Relaxed crystal structures

Ta2W (I4/mmm), relaxed in r2SCAN:
{"group": "I4/mmm", "cell": {"a": 3.243, "c": 9.828}, "sites": [["W", "2a", 0, 0, 0], ["Ta", "4e", 0, 0, 0.3396]]}

W4GeSi (I422), relaxed in r2SCAN:
{"group": "I422", "cell": {"a": 5.991, "c": 4.957}, "sites": [["W", "8j", 0.1568, 0.6568, 0.25], ["Si", "2a", 0, 0, 0], ["Ge", "2b", 0, 0, 0.5]]}

W2Ge (I4/mcm), relaxed in r2SCAN:
{"group": "I4/mcm", "cell": {"a": 6.039, "c": 5.021}, "sites": [["W", "8h", 0.1529, 0.6529, 0], ["Ge", "4a", 0, 0, 0.25]]}

W7Al2 (P-3m1), relaxed in r2SCAN:
{"group": "P-3m1", "cell": {"a": 4.476, "c": 8.109}, "sites": [["W", "1a", 0, 0, 0], ["W", "2d", "1/3", "2/3", 0.1074], ["Al", "2d", "1/3", "2/3", 0.7734], ["W", "2c", 0, 0, 0.3396], ["W", "2d", "1/3", "2/3", 0.4305]]}

W7Al2 (I4/mmm), no spin, relaxed in r2SCAN:
{"group": "I4/mmm", "cell": {"a": 3.247, "c": 26.655}, "sites": [["W", "2a", 0, 0, 0], ["W", "4e", 0, 0, 0.4444], ["Al", "4e", 0, 0, 0.1102], ["W", "4e", 0, 0, 0.3342], ["W", "4e", 0, 0, 0.2194]]}

TaW3SiP (C2), relaxed in r2SCAN:
{"group": "C2", "cell": {"a": 4.958, "b": 8.353, "c": 4.878, "beta": 120.5}, "sites": [["Ta", "2b", 0, 0.412, 0.5], ["W", "2b", 0, 0.0863, 0.5], ["W", "4c", 0.3379, 0.2556, 0.1735], ["Si", "2a", 0, 0.0066, 0], ["P", "2a", 0, 0.5057, 0]]}

TaW7H (Pmm2), relaxed in r2SCAN:
{"group": "Pmm2", "cell": {"a": 3.195, "b": 12.889, "c": 3.197}, "sites": [["Ta", "1a", 0, 0, 0], ["W", "2h", 0.5, 0.1361, 0.5143], ["W", "2g", 0, 0.255, 0.0158], ["W", "2h", 0.5, 0.3781, 0.5171], ["W", "1b", 0, 0.5, 0.0178], ["H", "1c", 0.5, 0, 0.3394]]}

Ta2W5C2 (I4/mmm), relaxed in r2SCAN:
{"group": "I4/mmm", "cell": {"a": 3.167, "c": 24.971}, "sites": [["W", "2a", 0, 0, 0], ["W", "4e", 0, 0, 0.436], ["W", "4e", 0, 0, 0.124], ["C", "4e", 0, 0, 0.2084], ["Ta", "4e", 0, 0, 0.2951]]}
